Relaxed structures from a DFT study of C on As's site at the Ga core of the 90° Shockley partial in GaAs (F-43m)

They can include metastable forms and reference structures, such as a clean host or a free molecule. Learned potentials proposed many of the starting structures, and made any amorphous part.

The defect in the dipole's cell (As287CGa288, charge -1), relaxed in r2SCAN:
576
Lattice="19.6274 -19.6999 0.0151 21.968 19.6999 -0.0305 0 0 16.0337" pbc="T T T"
As 20.428 -16.828 0.039
Ga 22.711 -16.001 0.035
As 15.674 -13.551 0.03
As 22.621 -13.541 0.022
Ga 17.991 -12.726 0.028
Ga 24.9 -12.667 0.007
As 10.983 -10.263 0.032
As 17.967 -10.262 0.014
Ga 13.32 -9.44 0.01
Ga 20.284 -9.441 0.009
Ga 29.468 -6.242 -0.002
Ga 8.677 -6.03 0.025
As 36.19 -3.746 0.027
As 8.704 -3.52 0.031
Ga 3.833 -2.846 0.038
As 38.166 -0.436 0.016
As 35.429 2.804 0.026
C 7.535 3.068 0.013
Ga 37.735 3.683 0.019
As 30.599 6.098 0.022
As 23.582 6.172 -0.013
Ga 32.943 6.938 0.018
Ga 25.921 6.991 -0.006
As 19.003 9.419 -0.007
As 25.97 9.463 -0.003
Ga 14.403 10.2 0.009
Ga 21.308 10.258 -0.01
Ga 28.302 10.302 0.012
As 14.387 12.64 0.046
As 21.285 12.715 -0.006
As 28.312 12.79 0.002
Ga 16.659 13.509 0.001
Ga 23.592 13.548 -0.005
As 23.498 16.003 -0.004
Ga 18.826 16.809 0.003
Ga 31.75 -2.999 0.103
As 3.481 -0.401 0.117
Ga 35.803 0.325 0.085
Ga 1.127 0.419 0.054
Ga 7.487 1.105 0.113
Ga 30.594 3.604 0.06
As 32.225 -0.684 0.428
Ga 6.619 3.743 1.704
Ga 10.939 0.646 1.806
As 12.294 -3.65 1.938
As 28.744 -0.479 1.931
As 14.994 -0.408 1.932
Ga 24.316 0.423 1.918
As 10.754 3.032 1.931
Ga 13.11 3.741 1.947
Ga 8.676 7.045 1.941
As 16.98 -16.833 2.043
Ga 19.276 -15.996 2.042
As 19.169 -13.541 2.028
As 26.046 -13.518 1.978
Ga 14.468 -12.768 2.037
Ga 21.471 -12.718 2.017
As 14.469 -10.281 2.023
As 21.435 -10.263 2.011
As 28.302 -10.233 1.983
Ga 16.801 -9.451 2.021
Ga 30.615 -9.492 1.988
Ga 9.818 -9.397 2.036
Ga 23.734 -9.432 2.009
As 30.613 -7.072 1.985
As 16.846 -6.98 2.016
As 23.761 -6.982 1.999
As 9.839 -6.895 2.031
Ga 19.18 -6.161 2.005
Ga 26.065 -6.171 1.989
Ga 12.2 -6.119 1.978
As 19.305 -3.7 2.001
As 26.153 -3.719 1.982
As 5.1 -3.612 2.03
Ga 14.684 -2.857 1.981
Ga 21.642 -2.862 1.985
Ga 28.46 -2.932 1.977
Ga 35.099 -2.838 2.04
Ga 7.43 -2.693 2.012
As 21.952 -0.413 1.968
Ga 17.355 0.405 1.954
Ga 39.297 0.409 2.008
As 4.315 2.922 1.989
As 17.652 2.853 1.975
As 24.624 2.873 1.97
Ga 34.177 3.528 2.044
Ga 19.978 3.694 1.975
Ga 27.01 3.661 1.978
As 34.103 6.048 2.016
As 27.085 6.138 1.99
As 13.217 6.175 1.98
As 20.104 6.151 1.985
Ga 29.439 6.937 2.032
Ga 15.528 6.956 1.987
Ga 22.424 6.992 1.987
As 15.558 9.397 2.003
As 29.464 9.434 2.015
As 22.475 9.453 1.994
Ga 17.85 10.24 1.993
Ga 24.797 10.29 1.997
As 17.823 12.689 1.997
As 24.792 12.757 1.998
Ga 20.113 13.525 1.996
Ga 27.117 13.612 2.004
As 20.013 15.974 1.994
Ga 22.294 16.814 1.995
As 21.992 19.269 2.008
Ga 32.888 -6.231 2.077
As 32.86 -3.808 2.126
As 34.647 -0.451 2.073
Ga 4.678 0.483 2.088
As 31.72 2.731 2.091
As 7.179 -0.198 2.177
Ga 31.056 0.324 2.266
As 11.684 -0.418 3.838
Ga 27.637 0.39 3.894
Ga 35.959 0.376 3.909
As 14.216 2.878 3.949
As 7.504 3.06 3.943
As 20.473 -16.821 4.029
Ga 22.768 -15.986 4.02
As 15.691 -13.547 4.036
As 22.621 -13.54 4.024
Ga 18.005 -12.723 4.03
Ga 24.913 -12.737 4.005
As 10.98 -10.268 4.036
As 17.977 -10.264 4.021
As 24.87 -10.285 4.001
Ga 27.156 -9.462 3.993
Ga 13.311 -9.421 4.024
Ga 20.292 -9.443 4.015
As 20.329 -6.986 4.005
As 27.16 -7.033 3.991
As 13.339 -6.935 4.012
Ga 29.472 -6.317 3.985
Ga 22.641 -6.154 4.001
Ga 15.688 -6.129 4.016
Ga 8.666 -6.001 4.033
As 29.476 -3.906 3.964
As 15.789 -3.657 4.023
As 22.755 -3.699 3.989
As 36.246 -3.745 4.011
As 8.674 -3.478 4.037
Ga 3.822 -2.861 4.024
Ga 18.159 -2.858 3.999
Ga 25.07 -2.875 3.982
Ga 11.142 -2.834 3.951
As 3.495 -0.405 4.035
As 18.424 -0.407 4.001
As 25.329 -0.422 3.961
As 38.287 -0.434 4.048
Ga 1.16 0.426 4.014
Ga 14.007 0.427 3.999
Ga 20.8 0.421 3.972
As 28.145 2.819 4.003
As 35.458 2.826 4.042
As 21.115 2.87 3.975
Ga 16.535 3.688 3.975
Ga 23.463 3.701 3.971
Ga 37.759 3.693 4.015
Ga 9.767 3.875 4.026
As 16.654 6.138 3.991
As 23.58 6.165 3.985
As 9.814 6.288 3.959
Ga 32.941 6.931 4.015
Ga 12.119 7.016 3.991
Ga 18.962 6.967 3.988
Ga 25.919 6.986 3.988
As 12.13 9.443 3.99
As 19.003 9.419 3.993
As 25.966 9.46 3.997
Ga 14.434 10.218 4.012
Ga 21.306 10.257 3.997
Ga 28.3 10.301 4.009
As 14.423 12.647 4.036
As 21.282 12.712 3.999
As 28.307 12.79 4.007
Ga 16.692 13.514 4.008
Ga 23.586 13.542 4
As 23.489 15.997 3.997
Ga 18.88 16.812 4.01
Ga 31.705 -3.033 4.145
Ga 30.589 3.572 4.088
As 30.598 6.076 4.057
Ga 8.055 0.713 4.372
As 31.228 -0.631 4.628
Ga 10.253 0.641 5.479
As 28.905 -0.604 5.725
Ga 28.451 -2.998 5.945
As 34.895 -0.455 5.935
Ga 19.3 -16 6.044
As 19.175 -13.545 6.036
As 26.035 -13.488 6.044
Ga 14.512 -12.722 6.037
Ga 21.476 -12.722 6.033
As 14.49 -10.253 6.024
As 21.44 -10.267 6.019
As 28.304 -10.231 6.004
Ga 30.614 -9.47 6.013
Ga 9.813 -9.398 6.035
Ga 16.819 -9.438 6.021
Ga 23.742 -9.448 6.007
As 16.859 -6.975 6.007
As 23.766 -6.996 6.001
As 30.615 -7.042 6.011
As 9.822 -6.899 6.037
Ga 19.189 -6.157 6.004
Ga 26.068 -6.186 5.996
Ga 12.174 -6.079 6.023
As 5.009 -3.692 6.035
As 19.313 -3.699 5.99
As 26.145 -3.742 5.987
As 12.226 -3.589 6.029
Ga 21.645 -2.863 5.989
Ga 35.113 -2.919 6.009
Ga 7.305 -2.795 6.044
Ga 14.634 -2.795 6.037
As 21.931 -0.412 5.97
Ga 17.29 0.419 6.031
Ga 24.257 0.44 5.962
Ga 39.388 0.424 6.025
As 4.22 2.885 6.044
As 17.655 2.864 5.983
As 24.597 2.884 5.984
As 10.912 2.962 5.951
Ga 13.2 3.742 5.985
Ga 19.982 3.692 5.979
Ga 26.97 3.694 5.975
Ga 34.263 3.679 6.04
Ga 6.47 3.775 6.027
As 34.155 6.147 6.025
As 13.246 6.181 5.983
As 20.104 6.151 5.992
As 27.068 6.159 5.999
Ga 8.691 7.04 5.986
Ga 15.545 6.976 6.001
Ga 22.423 6.978 5.991
Ga 29.421 6.96 6.03
As 15.572 9.414 6.014
As 22.464 9.437 6
As 29.453 9.445 6.019
Ga 17.868 10.238 6.001
Ga 24.782 10.259 6.003
As 17.846 12.681 6.001
As 24.756 12.719 6.006
Ga 20.132 13.53 6.011
Ga 27.07 13.552 6.008
As 20.041 15.981 6.013
Ga 22.323 16.825 6.015
As 22.093 19.289 6.035
As 16.997 -16.83 6.05
Ga 32.913 -6.265 6.057
As 32.889 -3.836 6.106
As 6.749 -0.385 6.134
As 14.891 -0.338 6.143
Ga 4.471 0.428 6.099
As 31.928 2.804 6.113
Ga 32.63 0.414 6.339
As 10.161 -0.398 7.721
Ga 27.87 0.41 7.827
Ga 10.816 -2.787 7.936
As 25.466 -0.412 7.898
Ga 35.953 0.37 7.937
As 15.688 -13.549 8.045
As 22.624 -13.532 8.045
Ga 18.007 -12.727 8.041
Ga 24.903 -12.676 8.042
As 10.975 -10.251 8.047
As 17.978 -10.266 8.026
As 24.881 -10.232 8.023
Ga 13.313 -9.433 8.025
Ga 20.295 -9.442 8.023
Ga 27.179 -9.415 8.008
As 13.357 -6.956 8.002
As 20.331 -6.983 8.009
As 27.205 -6.973 8.004
Ga 15.704 -6.152 8.007
Ga 22.648 -6.157 8.005
Ga 29.515 -6.19 8.01
Ga 8.593 -6.115 8.047
As 36.246 -3.783 8.008
As 15.829 -3.692 7.989
As 22.767 -3.695 7.99
As 29.573 -3.737 7.992
Ga 18.186 -2.87 7.993
Ga 25.085 -2.855 7.979
As 18.514 -0.424 7.971
As 38.271 -0.433 8.018
Ga 20.834 0.427 7.968
As 35.462 2.817 8.04
As 7.608 2.894 8.034
As 21.111 2.877 7.992
As 28.177 2.853 7.954
As 14.34 3.006 8.001
Ga 23.454 3.71 7.989
Ga 37.778 3.692 8.033
Ga 9.844 3.798 7.971
Ga 16.623 3.76 7.998
As 30.598 6.099 8.03
As 9.827 6.227 7.977
As 16.699 6.192 8.005
As 23.569 6.165 8.002
Ga 12.126 6.996 7.989
Ga 18.995 7.001 8.002
Ga 25.906 6.974 8.008
Ga 32.936 6.952 8.022
As 12.133 9.422 7.991
As 19.02 9.446 8.011
As 25.944 9.437 8.014
Ga 14.432 10.218 8.022
Ga 21.321 10.267 8.01
Ga 28.271 10.259 8.025
As 21.29 12.718 8.019
As 28.248 12.727 8.02
Ga 16.699 13.479 8.004
Ga 23.593 13.543 8.019
As 23.493 15.996 8.026
Ga 18.873 16.802 8.017
As 20.445 -16.826 8.067
Ga 22.723 -15.986 8.065
As 8.505 -3.655 8.057
Ga 3.825 -2.864 8.063
Ga 1.168 0.421 8.11
Ga 7.881 0.417 8.137
Ga 30.597 3.604 8.058
As 14.413 12.651 8.053
Ga 31.893 -3.013 8.168
As 3.497 -0.412 8.158
Ga 13.857 0.625 8.243
As 32.456 -0.624 8.645
Ga 11.634 0.632 9.336
As 34.707 -0.609 9.802
As 12.249 -3.572 9.88
As 28.752 -0.464 9.899
Ga 24.32 0.429 9.92
As 10.947 2.943 9.943
As 26.044 -13.509 10.032
Ga 14.471 -12.769 10.045
Ga 21.474 -12.717 10.047
As 14.471 -10.285 10.029
As 21.441 -10.262 10.03
As 28.301 -10.243 10.005
Ga 16.805 -9.457 10.027
Ga 30.612 -9.498 10.006
Ga 23.744 -9.437 10.032
As 30.608 -7.076 10.004
As 16.852 -6.989 10.013
As 23.771 -6.982 10.013
As 9.83 -6.887 10.048
Ga 19.184 -6.164 10.011
Ga 26.073 -6.161 10.004
Ga 12.183 -6.06 9.969
As 19.316 -3.702 9.997
As 26.163 -3.706 9.987
Ga 35.114 -3.025 10.026
Ga 21.648 -2.859 9.987
Ga 28.474 -2.923 9.989
Ga 14.69 -2.819 9.973
As 15.213 -0.406 9.996
As 21.966 -0.409 9.961
Ga 17.497 0.417 10.003
As 17.686 2.874 10.008
As 24.62 2.877 9.982
Ga 34.155 3.554 10.03
Ga 19.997 3.706 10.007
Ga 27.006 3.662 9.992
Ga 13.189 3.829 9.982
As 27.082 6.138 10.005
As 34.097 6.064 10.02
As 13.261 6.244 10.01
As 20.115 6.161 10.009
Ga 29.434 6.943 10.042
Ga 8.692 7.03 9.978
Ga 15.566 6.994 10.012
Ga 22.429 6.99 10.011
As 15.58 9.425 10.024
As 22.471 9.447 10.018
As 29.461 9.436 10.029
Ga 17.87 10.254 10.02
Ga 24.789 10.273 10.021
As 17.835 12.699 10.028
As 24.77 12.734 10.027
Ga 20.124 13.53 10.025
Ga 27.088 13.572 10.033
As 20.02 15.98 10.03
Ga 22.302 16.819 10.032
As 16.999 -16.826 10.07
Ga 19.303 -15.994 10.077
As 19.173 -13.541 10.05
Ga 9.816 -9.387 10.057
Ga 32.899 -6.303 10.101
As 5.043 -3.665 10.072
Ga 7.357 -2.779 10.113
Ga 4.672 0.439 10.145
Ga 39.291 0.419 10.051
As 31.698 2.763 10.113
As 4.241 2.878 10.057
Ga 6.493 3.75 10.056
As 21.991 19.275 10.057
As 32.864 -3.881 10.195
As 7.05 -0.327 10.298
Ga 31.025 0.369 10.341
As 11.776 -0.354 11.65
Ga 11.202 -2.745 11.938
Ga 27.653 0.384 11.902
As 15.673 -13.559 12.05
Ga 17.993 -12.732 12.048
As 17.969 -10.271 12.034
As 24.865 -10.29 12.035
Ga 27.152 -9.469 12.014
Ga 13.311 -9.418 12.023
Ga 20.285 -9.446 12.03
As 20.325 -6.987 12.016
As 27.152 -7.039 12.008
As 13.345 -6.933 11.987
Ga 29.465 -6.33 12.008
Ga 22.637 -6.151 12.009
Ga 15.7 -6.148 12.013
As 29.455 -3.918 11.98
As 15.82 -3.687 11.989
As 22.752 -3.695 11.995
Ga 18.187 -2.868 12
Ga 25.066 -2.867 11.987
As 18.549 -0.423 12.025
As 25.334 -0.415 11.965
As 38.08 -0.435 11.985
Ga 14.076 0.397 11.974
Ga 20.884 0.421 12
Ga 35.68 0.39 11.998
As 28.14 2.821 12.018
As 35.409 2.844 12.03
As 14.23 2.872 11.984
As 21.135 2.875 12.004
Ga 16.536 3.688 12.007
Ga 23.476 3.705 11.997
Ga 37.746 3.679 12.024
Ga 9.813 3.82 11.961
As 16.664 6.14 12.016
As 9.826 6.247 11.973
As 23.589 6.168 12.009
Ga 32.938 6.934 12.033
Ga 12.116 7.023 12.006
Ga 18.967 6.972 12.013
Ga 25.927 6.988 12.011
As 12.124 9.444 12.013
As 19.004 9.425 12.024
As 25.974 9.462 12.019
Ga 14.435 10.197 12.037
Ga 21.308 10.259 12.023
Ga 28.307 10.306 12.03
As 21.28 12.714 12.031
As 28.322 12.797 12.029
Ga 16.681 13.501 12.039
Ga 23.585 13.541 12.03
As 23.486 15.996 12.038
Ga 18.843 16.814 12.025
As 20.473 -16.823 12.084
Ga 22.769 -15.989 12.096
As 22.617 -13.543 12.054
Ga 24.912 -12.743 12.06
As 10.981 -10.266 12.05
Ga 8.684 -5.983 12.064
As 36.218 -3.751 12.072
As 8.717 -3.459 12.082
Ga 3.818 -2.861 12.074
As 3.479 -0.409 12.099
Ga 1.141 0.421 12.078
As 7.547 3.02 12.141
Ga 30.566 3.612 12.112
As 30.588 6.102 12.071
As 14.42 12.619 12.073
Ga 31.678 -3.048 12.185
Ga 8.102 0.645 12.374
As 31.143 -0.644 12.603
Ga 10.384 0.663 13.36
As 28.866 -0.634 13.755
As 14.485 -10.253 14.032
As 21.424 -10.27 14.037
As 28.298 -10.254 14.017
Ga 30.602 -9.487 14.035
Ga 16.815 -9.441 14.037
Ga 23.724 -9.441 14.024
As 30.595 -7.064 14.036
As 16.858 -6.979 14.02
As 23.746 -6.992 14.016
Ga 19.189 -6.161 14.02
Ga 26.051 -6.196 14.011
Ga 12.207 -6.104 14.01
As 26.11 -3.751 13.997
As 19.318 -3.704 14.008
As 12.302 -3.631 13.977
Ga 28.414 -3.033 13.968
Ga 14.696 -2.868 14.01
Ga 21.652 -2.864 14.007
As 34.717 -0.452 14.041
As 15.056 -0.426 14.029
As 21.966 -0.415 14.014
Ga 17.404 0.41 14.021
Ga 24.292 0.434 13.997
Ga 39.22 0.404 14.023
As 17.661 2.858 14.007
As 24.609 2.882 14.008
As 10.811 2.987 14.003
Ga 13.12 3.727 13.982
Ga 19.989 3.694 14.007
Ga 26.978 3.691 14.003
As 34.148 6.139 14.039
As 13.229 6.165 13.997
As 20.11 6.151 14.014
As 27.076 6.159 14.021
Ga 8.678 7.016 13.999
Ga 15.53 6.959 14.019
Ga 22.43 6.985 14.014
As 15.562 9.398 14.043
As 22.476 9.445 14.022
As 29.462 9.456 14.04
Ga 17.853 10.239 14.027
Ga 24.798 10.276 14.024
As 17.825 12.687 14.04
As 24.785 12.741 14.028
Ga 20.11 13.536 14.03
Ga 27.106 13.589 14.03
As 20.007 15.991 14.034
Ga 22.291 16.828 14.034
As 21.971 19.283 14.034
As 16.955 -16.835 14.066
Ga 19.264 -16.007 14.066
As 19.156 -13.549 14.057
As 26.042 -13.54 14.079
Ga 14.503 -12.724 14.054
Ga 21.461 -12.727 14.057
Ga 9.823 -9.398 14.059
As 9.851 -6.895 14.052
Ga 32.89 -6.284 14.08
As 32.839 -3.867 14.136
As 5.072 -3.643 14.068
Ga 35.04 -2.904 14.062
Ga 7.391 -2.737 14.116
Ga 4.503 0.456 14.128
As 31.882 2.837 14.115
As 4.302 2.909 14.096
Ga 34.225 3.668 14.072
Ga 29.424 6.97 14.059
As 6.847 -0.288 14.25
Ga 6.618 3.712 14.346
Ga 32.386 0.424 14.368
As 11.345 -0.311 15.661
As 25.485 -0.421 15.939
Ga 13.824 0.435 15.949
Ga 27.892 0.397 15.881
As 24.858 -10.234 16.033
Ga 27.158 -9.442 16.016
As 13.365 -6.967 16.016
As 20.322 -6.981 16.032
As 27.167 -7.01 16.018
Ga 15.712 -6.163 16.031
Ga 22.639 -6.154 16.026
As 29.485 -3.818 16.006
As 15.837 -3.704 16.019
As 22.759 -3.694 16.016
Ga 18.193 -2.882 16.017
Ga 25.08 -2.862 16.007
Ga 11.127 -2.764 15.973
As 18.508 -0.433 16.016
Ga 20.837 0.421 16.007
As 28.181 2.846 15.981
As 14.198 2.873 15.988
As 21.12 2.872 16.011
Ga 9.45 3.698 15.963
Ga 16.531 3.672 16.009
Ga 23.465 3.712 16.011
As 9.77 6.15 15.991
As 16.651 6.125 16.019
Ga 12.076 6.934 15.998
Ga 18.959 6.964 16.017
As 12.107 9.376 16.01
